Relaxed structures: amorphous Hf78Lu22 oxynitride with 50% N

A learned potential made each cell by melting and quenching, and DFT then relaxed it at 0 K.

A cell of the glass, with its volume free (Hf32Lu9N31O31), relaxed in r2SCAN+rVV10:
103
Lattice="11.0609 0 0 0 11.0609 0 0 0 11.0609" pbc="T T T"
O 3.336 4.031 0.182
O 6.058 9.198 0.25
O 10.146 3.077 0.544
Hf 1.073 3.723 0.545
O 0.176 10.752 0.452
Lu 9.389 0.945 0.898
N 4.814 1.7 0.921
O 5.498 6.445 0.924
Hf 10.276 6.409 0.866
N 2.671 7.564 0.85
N 1.875 1.923 1.327
N 8.612 5.326 1.254
Hf 1.372 9.08 1.331
O 7.613 10.928 1.433
N 7.867 2.663 1.5
Hf 3.55 3.023 2.1
N 0.085 4.884 2.135
Hf 6.357 1.463 2.197
Hf 6.497 9.322 2.206
Hf 7.025 6.028 2.303
Hf 3.932 6.823 2.26
N 10.909 7.777 2.516
Hf 9.503 3.576 2.617
N 10.293 1.435 2.833
O 2.904 5.041 2.755
Hf 1.217 0.967 3.102
N 7.689 7.809 3.061
N 4.887 8.425 3.136
O 1.96 10.093 3.052
Hf 0.933 6.15 3.447
O 5.79 10.86 3.361
N 5.054 2.553 3.476
N 5.551 5.641 3.696
O 8.066 4.787 3.755
N 2.316 2.569 3.884
O 2.612 7.312 3.932
Hf 9.526 8.259 4.067
Hf 6.439 3.662 4.54
N 7.563 1.801 4.58
Hf 3.462 9.281 4.631
Hf 9.478 1.087 4.741
O 10.365 6.491 4.745
N 8.495 10.17 4.734
N 10.05 3.399 4.789
Lu 3.622 5.405 4.915
Hf 6.259 7.555 4.979
O 0.554 0.994 5.139
Hf 3.837 1.945 5.15
Hf 6.571 10.968 5.218
O 1.441 5.139 5.265
Hf 0.914 3.098 5.439
Hf 9.088 4.985 5.578
O 10.758 9.037 5.596
N 3.156 0.056 5.684
N 5.327 9.232 5.745
O 4.761 3.835 5.778
N 8.077 7.634 6.162
O 5.573 1.404 6.309
N 4.968 6.532 6.265
N 7.399 4.115 6.448
N 2.574 8.484 6.451
Lu 0.687 7.107 6.565
O 2.654 2.692 6.658
Hf 8.941 9.67 6.736
Lu 1.137 10.369 6.656
N 9.664 0.654 6.93
Hf 5.723 4.96 7.308
O 9.843 5.828 7.284
O 7.239 10.694 7.264
Lu 7.579 1.986 7.419
O 0.258 3.139 7.361
Hf 4.313 8.117 7.462
Lu 4.402 0.339 7.753
O 1.546 5.482 8.176
N 0.235 8.48 8.226
Hf 8.311 6.926 8.296
Hf 2.391 3.557 8.415
Hf 10.409 1.665 8.578
N 4.383 4.18 8.711
N 6.477 6.239 8.792
N 4.956 9.644 8.815
O 0.778 0.089 8.855
Lu 10.592 4.647 8.886
O 8.569 8.881 8.894
N 8.921 3.038 9.012
O 6.15 1.357 9.082
O 3.319 1.594 9.222
N 3.762 7.221 9.334
Lu 6.987 10.364 9.575
Lu 1.61 7.151 9.685
Hf 10.519 9.639 9.665
O 9.182 0.237 9.809
N 0.947 2.791 9.765
O 9.207 5.995 9.903
Hf 4.963 5.698 10.098
Hf 4.933 2.573 10.197
Hf 1.874 0.806 10.585
Hf 4.192 8.853 10.592
O 6.239 4.059 10.689
O 0.599 5.522 10.673
Hf 8.214 3.884 10.87
O 11.04 8.179 10.961
N 2.666 10.075 10.972

A cell of the glass, with its volume free (Hf32Lu9N31O31), relaxed in r2SCAN+rVV10:
103
Lattice="11.0856 0 0 0 11.0856 0 0 0 11.0856" pbc="T T T"
Hf 4.722 4.827 0.095
Hf 9.618 7.044 0.114
O 6.945 0.117 0.241
O 10.623 8.882 0.32
Hf 8.347 3.978 0.381
N 3.025 10.684 0.388
N 10.835 0.394 0.511
O 0.324 6.052 0.756
O 1.561 2.512 0.88
N 4.307 2.996 1.138
N 2.993 5.792 1.072
N 10.175 3.315 1.365
N 8.725 5.715 1.356
Hf 6.737 9.067 1.585
O 7.179 2.902 1.654
N 4.676 8.38 1.771
O 5.685 5.34 1.88
O 8.621 10.191 2.047
Lu 2.512 3.858 2.185
Hf 10.294 5.071 2.426
O 1.673 9.077 2.45
Hf 10.556 9.273 2.408
Hf 3.533 10.272 2.386
Lu 7.43 1.004 2.492
Lu 0.167 1.554 2.45
Hf 2.008 7.002 2.453
Hf 5.563 3.515 2.785
O 5.654 10.729 2.757
O 10.892 7.309 2.91
N 7.198 7.831 3.041
N 2.479 0.835 3.209
O 1.206 5.283 3.303
Hf 5.45 6.752 3.34
O 9.23 1.588 3.611
O 0.013 10.821 3.579
N 3.401 6.761 3.982
O 6.104 2.033 4.135
N 3.635 3.618 4.064
O 9.549 4.857 4.327
O 9.619 9.004 4.269
O 0.699 2.842 4.415
O 6.025 4.87 4.435
O 3.55 9.745 4.394
Hf 9.468 0.018 4.835
Hf 2.507 1.944 4.81
Hf 7.654 8.509 4.888
Lu 1.396 10.059 5.047
Lu 5.378 11.033 5.009
Lu 10.596 7.005 5.13
Lu 2.254 5.206 5.263
N 5.8 7.665 5.395
N 7.551 10.543 5.486
Hf 10.238 3.433 5.634
Hf 3.743 8.082 5.553
Hf 5.008 3.331 5.723
N 1.482 7.962 5.895
O 8.718 7.241 6.01
O 4.277 1.473 6.051
Lu 7.279 5.649 6.128
O 0.178 5.16 6.263
O 10.628 10.362 6.332
N 1.834 0.733 6.369
O 9.518 1.498 6.385
N 3.326 4.11 6.845
N 4.451 9.883 6.809
O 8.841 4.231 7.085
N 6.062 4.151 7.217
O 0.319 2.925 7.417
Hf 8.218 0.05 7.509
N 3.688 7.229 7.555
Hf 0.23 0.741 7.675
Hf 3.255 0.113 7.779
N 6.543 6.707 7.941
Hf 5.486 8.484 7.941
Hf 1.775 7.982 8.004
Hf 4.625 5.438 8.164
N 7.065 1.399 8.349
Hf 2.229 3.228 8.405
Hf 10.374 4.84 8.443
Hf 7.48 3.367 8.52
O 7.07 9.816 8.476
N 1.555 10.035 8.466
O 0.694 6.415 8.61
O 9.733 11.036 8.864
N 4.233 1.356 9.215
N 1.502 1.445 9.438
Hf 5.932 0.224 9.593
N 3.335 4.497 9.613
N 9.143 6.023 9.555
O 4.777 9.553 9.572
N 9.289 3.166 9.691
O 0.774 4.13 9.704
Hf 7.086 6.545 9.849
N 6.63 4.433 10.141
N 4.991 6.707 10.116
N 2.039 8.016 10.32
Hf 1.768 5.887 10.452
Hf 1.242 10.118 10.545
Hf 10.963 2.35 10.672
Lu 8.995 10.358 10.829
Hf 3.985 8.251 10.915
Hf 3.164 1.6 10.983
N 7.82 8.245 11.047

A cell of the glass, with its volume free (Hf32Lu9N31O31), relaxed in r2SCAN+rVV10:
103
Lattice="11.1244 0 0 0 11.1244 0 0 0 11.1244" pbc="T T T"
Hf 5.28 6.205 0.045
O 6.613 7.89 0.05
O 9.84 0.821 0.058
Lu 2.151 8.099 0.413
N 9.017 9.462 0.537
N 1.559 0.436 0.595
O 3.953 4.68 0.719
Hf 7.968 0.134 0.756
N 6.684 5.048 0.847
Lu 5.548 3.041 0.88
N 3.567 9.594 1.233
N 4.09 1.411 1.443
O 4.058 7.081 1.392
O 0.515 9.205 1.41
Hf 0.777 2.294 1.474
N 9.978 2.924 1.46
Lu 10.584 5.137 1.499
O 9.617 7.103 1.689
Hf 7.924 8.175 1.658
N 6.324 9.985 1.794
O 1.196 6.876 2.186
Hf 2.797 0.123 2.265
N 1.36 4.023 2.363
Lu 2.838 5.634 2.613
Hf 4.7 8.62 2.607
Hf 6.908 5.051 2.798
N 8.133 0.579 2.861
Hf 10.895 8.106 2.975
N 6.535 2.913 3.071
N 8.899 4.891 3.102
O 6.481 7.278 3.055
Hf 6.034 0.467 3.344
N 1.279 1.266 3.383
Lu 8.826 2.604 3.38
O 8.712 8.736 3.482
O 4.238 10.37 3.702
O 5.085 4.966 3.924
N 3.547 7.726 4.097
Lu 1.586 3.258 4.431
N 10.977 9.742 4.397
Hf 8.874 10.627 4.473
O 4.674 1.646 4.801
N 10.865 6.912 4.806
Hf 9.45 5.487 4.921
Hf 7.235 8.053 4.869
N 6.757 10.373 4.908
N 2.505 5.205 5.119
Hf 0.698 0.321 5.183
Hf 5.843 3.276 5.163
Hf 4.29 6.178 5.279
O 7.839 3.407 5.397
O 10.877 3.981 5.404
Hf 3.908 9.245 5.468
N 9.819 1.071 5.608
N 7.812 6.377 5.707
O 2.542 10.702 5.868
N 5.481 7.965 6.026
Hf 10.677 8.575 6.173
O 1.867 2.063 6.337
Hf 0.937 5.609 6.378
N 8.745 9.279 6.357
O 5.317 4.861 6.519
Hf 3.847 1.143 6.66
Lu 9.259 3.199 6.938
Hf 6.669 9.959 6.998
N 0.351 10.312 7.128
O 9.788 5.341 7.196
O 3.043 8.269 7.185
N 5.435 2.292 7.305
N 4.717 10.483 7.28
O 0.549 7.301 7.451
Hf 9.679 0.16 7.634
O 7.614 0.506 7.753
Hf 7.973 6.326 7.761
N 1.333 4.527 8.108
Hf 2.099 9.93 8.057
Hf 4.775 7.648 8.222
O 7.548 4.404 8.311
N 6.783 8.108 8.317
Hf 1.097 2.509 8.383
Hf 5.585 4.048 8.354
O 2.479 0.836 8.537
N 10.205 2.025 8.572
O 9.165 7.168 9.139
Hf 6.219 1.106 9.24
N 4.683 5.77 9.165
Lu 10.967 5.996 9.198
O 9.775 10.021 9.224
Hf 8.209 8.873 9.772
O 1.346 9.386 9.83
O 4.543 0.152 9.941
O 4.723 2.836 9.878
O 4.124 8.353 9.957
Lu 2.691 4.689 10.062
N 6.962 10.508 10.107
N 1.592 2.815 10.403
O 9.936 4.67 10.524
Hf 3.048 1.345 10.645
Hf 9.307 2.75 10.625
O 1.418 6.259 10.603
N 7.327 2.031 10.78
Hf 5.211 9.73 11.019
Hf 11.003 10.319 11.005

A cell of the glass, with its volume free (Hf32Lu9N31O31), relaxed in r2SCAN+rVV10:
103
Lattice="11.1169 0 0 0 11.1169 0 0 0 11.1169" pbc="T T T"
Lu 7.737 3.407 0.068
N 9.355 9.354 0.056
N 6.468 0.091 0.465
N 1.315 2.243 0.539
O 5.523 3.312 0.479
Hf 3.441 2.112 0.702
Hf 4.85 10.021 0.744
O 9.453 2.165 0.799
N 8.147 5.449 0.868
Lu 8.501 0.132 0.96
N 4.844 5.978 1.119
Hf 6.647 7.035 1.126
N 0.176 10.74 1.249
N 2.814 8.678 1.364
Hf 1.637 4.354 1.464
N 3.597 0.286 1.752
O 10.425 6.782 1.869
Hf 9.971 8.828 1.981
Hf 0.009 1.703 2.065
N 5.548 8.616 2.093
N 3.319 3.297 2.401
Hf 3.836 7.244 2.435
O 8.168 7.795 2.399
Hf 1.759 10.163 2.488
Lu 5.416 4.126 2.606
O 2.187 5.979 2.64
Hf 8.501 5.67 2.926
N 0.444 3.672 2.954
N 8.701 10.287 2.963
O 6.02 2.082 3.115
N 6.519 5.974 3.232
Hf 4.478 0.881 3.537
N 0.269 9.055 3.512
Hf 6.996 9.223 3.485
O 0.932 0.678 3.622
O 8.27 3.779 3.626
N 9.728 1.647 3.889
Lu 0.505 6.856 3.906
Hf 2.635 3.842 4.301
O 2.93 10.573 4.349
Hf 10.19 10.843 4.435
Lu 7.569 1.736 4.513
Hf 10.196 3.521 4.477
O 9.873 5.757 4.474
O 4.45 4.722 4.636
N 3.948 7.495 4.555
N 5.759 10.703 4.626
N 3.581 2.062 4.964
Hf 5.86 6.285 5.136
N 7.159 8.132 5.177
O 1.728 5.521 5.312
Hf 4.133 9.321 5.316
Hf 1.766 1.044 5.627
N 1.004 2.968 5.585
O 8.572 0.051 5.849
O 10.845 7.692 6.066
O 6.728 2.622 6.314
O 7.314 5.522 6.284
Lu 8.74 7.066 6.349
N 0.141 10.877 6.31
Hf 2.929 6.78 6.46
Hf 4.806 2.082 6.625
O 9.707 4.065 6.635
N 2.613 8.811 6.717
Lu 6.859 9.977 6.681
Hf 0.513 4.444 6.905
O 4.77 6.439 7.011
Hf 0.601 9.065 7.203
O 4.988 9.073 7.244
N 2.791 0.972 7.398
O 5.347 0.39 7.569
Hf 9.635 0.182 7.731
O 1.429 6.139 7.743
O 7.319 8.071 7.821
O 4.131 3.421 7.905
Lu 7.67 4.106 7.891
Hf 3.514 10.275 8.272
N 10.127 9.506 8.45
O 7.789 10.676 8.602
N 0.986 3.571 8.651
Hf 5.451 7.51 8.738
Hf 2.723 2.422 8.853
O 6.245 5.463 9.16
O 9.345 6.886 9.248
N 1.706 9.701 9.234
O 7.095 2.572 9.299
N 10.524 0.978 9.388
Hf 8.462 8.679 9.438
Lu 6.158 0.763 9.546
Hf 1.755 5.438 9.637
N 3.601 6.596 9.588
O 9.217 4.111 9.746
N 4.451 9.309 9.889
O 3.9 1.136 9.976
Hf 10.819 2.895 10.205
Hf 0.006 10.347 10.251
O 0.893 7.162 10.447
O 6.729 7.898 10.42
N 2.997 3.946 10.535
Hf 4.766 4.955 10.462
Hf 2.619 8.249 10.458
Hf 9.941 6.067 10.976
N 0.325 4.746 11.065

A cell of the glass, with its volume free (Hf32Lu9N31O31), relaxed in r2SCAN+rVV10:
103
Lattice="11.146 0 0 0 11.146 0 0 0 11.146" pbc="T T T"
O 10.275 2.279 0.03
Lu 8.173 1.402 0.097
N 2.248 7.525 0.355
Hf 6.145 9.64 0.401
N 9.949 8.492 0.499
N 3.931 4.791 0.604
Hf 0.905 1.286 0.808
N 6.54 2.705 0.867
N 1.879 10.47 0.929
N 3.029 2.01 1.12
Hf 8.622 6.799 1.118
Hf 10.459 4.253 1.196
Hf 3.374 9.004 1.233
O 1.244 5.214 1.402
N 7.855 10.631 1.372
N 4.892 10.984 1.553
Hf 4.973 6.167 1.74
N 5.266 8.203 1.887
Hf 2.581 3.814 1.997
Hf 9.666 9.816 1.962
O 0.673 2.86 2.133
N 10.924 0.321 2.325
N 6.94 5.901 2.302
N 9.071 3.334 2.543
O 10.208 6.127 2.498
Hf 7.063 3.661 2.566
Lu 1.397 6.952 2.571
Hf 4.1 1.271 2.84
O 8.579 8.234 2.88
Hf 6.941 0.105 3.128
O 11.133 8.753 3.096
N 3.603 5.987 3.24
O 2.645 8.75 3.187
Hf 1.315 10.373 3.34
N 5.968 1.8 3.547
Hf 10.214 1.936 3.497
Hf 6.685 7.991 3.457
N 3.18 3.107 3.764
N 2.724 0.464 4.12
N 8.644 0.759 4.231
Hf 10.007 7.316 4.173
N 6.179 9.789 4.328
N 6.079 4.228 4.456
O 0.8 6.735 4.713
Hf 4.09 4.609 4.763
Lu 3.911 7.889 4.789
N 0.123 2.666 5.112
O 0.307 10.669 5.105
Hf 2.076 2.077 5.255
N 6.13 7.304 5.33
N 9.102 6.077 5.487
Lu 6.797 2.005 5.559
Hf 7.09 5.475 5.647
N 8.881 8.879 5.634
Hf 9.409 10.851 5.866
N 3.37 6.143 6.073
Lu 10.168 4.194 6.235
Hf 6.794 9.287 6.296
O 3.269 3.429 6.404
O 8.084 3.547 6.355
O 2.7 8.815 6.398
Hf 1.532 6.966 6.65
N 7.567 0.079 6.792
O 0.136 8.479 6.811
Hf 1.231 10.277 6.961
O 2.202 1.02 7.082
O 5.39 1.931 7.185
O 6.023 4.903 7.246
Hf 9.472 7.522 7.154
O 11.133 5.843 7.301
O 10.611 0.074 7.519
O 5.321 9.924 7.623
Hf 4.163 5.465 7.855
Hf 3.533 2.271 8.131
O 7.789 8.319 8.118
O 8.437 5.784 8.177
Hf 6.279 0.458 8.414
O 9.854 3.51 8.368
Hf 7.694 3.775 8.391
O 2.449 6.668 8.638
Lu 3.758 8.772 8.605
O 5.073 7.074 8.724
O 1.803 9.735 8.822
Lu 10.77 1.542 9.1
O 10.214 7.848 9.129
O 7.717 1.922 9.162
N 3.485 4.052 9.158
Lu 10.371 5.495 9.335
Hf 6.91 6.63 9.324
N 4.742 1.487 9.651
N 6.44 4.689 9.79
O 1.63 1.3 9.966
Hf 8.85 9.188 9.977
O 7.209 10.585 9.961
O 0.76 4.492 10.3
O 10.11 10.839 10.267
Hf 2.387 5.564 10.507
N 4.342 9.626 10.514
Lu 0.757 9.045 10.556
Hf 5.133 3.417 10.687
N 7.352 7.877 10.899
Hf 3.587 0.418 10.958
N 9.191 5.277 11.13

A cell of the glass, with its volume free (Hf32Lu9N31O31), relaxed in r2SCAN+rVV10:
103
Lattice="10.9815 0 0 0 10.9815 0 0 0 10.9815" pbc="T T T"
N 6.361 6.174 0.048
O 10.224 10.848 0.133
Lu 1.313 3.875 0.219
O 3.851 7.511 0.262
N 7.657 2.165 0.453
N 9.607 7.813 0.466
O 2.601 2.273 0.982
O 3.261 4.907 0.965
O 2.454 10.513 1.096
N 9.162 5.199 1.209
O 10.75 2.674 1.352
O 1.455 7.959 1.403
Hf 10.812 6.737 1.724
N 4.931 1.31 1.785
Lu 8.273 9.245 1.772
Hf 7.06 5.571 1.942
O 5.87 9.198 1.858
Hf 4.287 3.424 2.047
O 0.756 4.929 2.246
Hf 6.967 1.77 2.312
Lu 3.095 6.662 2.295
Hf 4.198 10.375 2.28
N 6.223 3.724 2.634
N 0.123 0.092 2.72
Hf 1.598 1.606 2.735
Hf 9.911 4.066 2.842
O 7.545 7.446 2.768
Hf 1.245 9.416 2.951
N 5.123 6.191 3.14
O 8.015 10.965 3.088
N 3.417 8.625 3.177
N 8.641 2.546 3.38
N 10.635 7.918 3.398
Hf 5.721 8.114 3.706
N 2.734 0.23 3.76
N 3.096 3.079 3.767
O 8.244 5.105 3.759
Hf 9.701 0.933 3.906
O 0.299 2.55 4.04
N 2.271 5.986 4.264
N 5.137 10.329 4.32
Lu 8.791 7.041 4.581
Hf 4.17 1.509 4.681
N 6.253 1.746 4.684
Hf 7.214 3.559 4.774
Hf 1.482 4.093 5.031
N 10.614 5.348 5.03
Hf 4.22 5.637 4.978
O 7.369 8.748 5.016
O 1.406 9.178 5.027
Hf 0.78 7.113 5.087
Hf 3.436 9.45 5.11
Hf 6.898 10.869 5.277
N 4.582 7.57 5.574
O 8.971 0.259 5.656
O 5.585 4.287 5.779
O 8.532 3.14 6.331
O 10.154 8.218 6.258
N 2.944 4.741 6.504
N 8.01 6.215 6.585
N 3.586 1.566 6.653
Hf 9.664 4.781 6.773
N 0.498 3.476 6.963
O 1.683 7.201 6.986
O 0.636 0.523 7.15
Lu 8.255 8.727 7.054
Lu 9.67 1.45 7.345
Lu 0.859 9.378 7.251
N 3.255 9.487 7.269
N 6.447 10.544 7.302
Lu 4.493 3.472 7.456
Hf 3.872 7.596 7.519
Hf 4.371 0.123 7.933
Hf 1.659 2.05 8.017
Hf 1.626 5.289 8.055
O 10.574 5.698 8.3
O 9.087 10.351 8.294
Hf 7.08 6.172 8.356
O 5.683 7.697 8.526
O 5.613 4.774 8.743
N 5.628 1.846 8.953
O 8.562 7.553 8.978
O 8.41 1.855 9.061
O 2.588 3.721 9.113
N 3.088 6.445 9.077
Hf 7.12 0.18 9.181
O 8.272 4.685 9.184
N 2.872 0.768 9.344
N 0.845 9.218 9.539
N 0.338 1.942 9.673
Hf 6.887 3.233 9.872
Hf 9.565 9.21 9.977
O 5.166 10.54 10.014
Hf 9.569 6.042 10.208
Hf 4.482 5.524 10.402
Hf 1.894 7.597 10.382
Hf 1.31 0.041 10.464
N 0.658 5.98 10.607
Hf 4.331 1.457 10.655
Lu 5.817 8.46 10.705
N 7.692 9.797 10.677
Hf 9.671 1.748 10.894
O 5.019 3.449 10.937
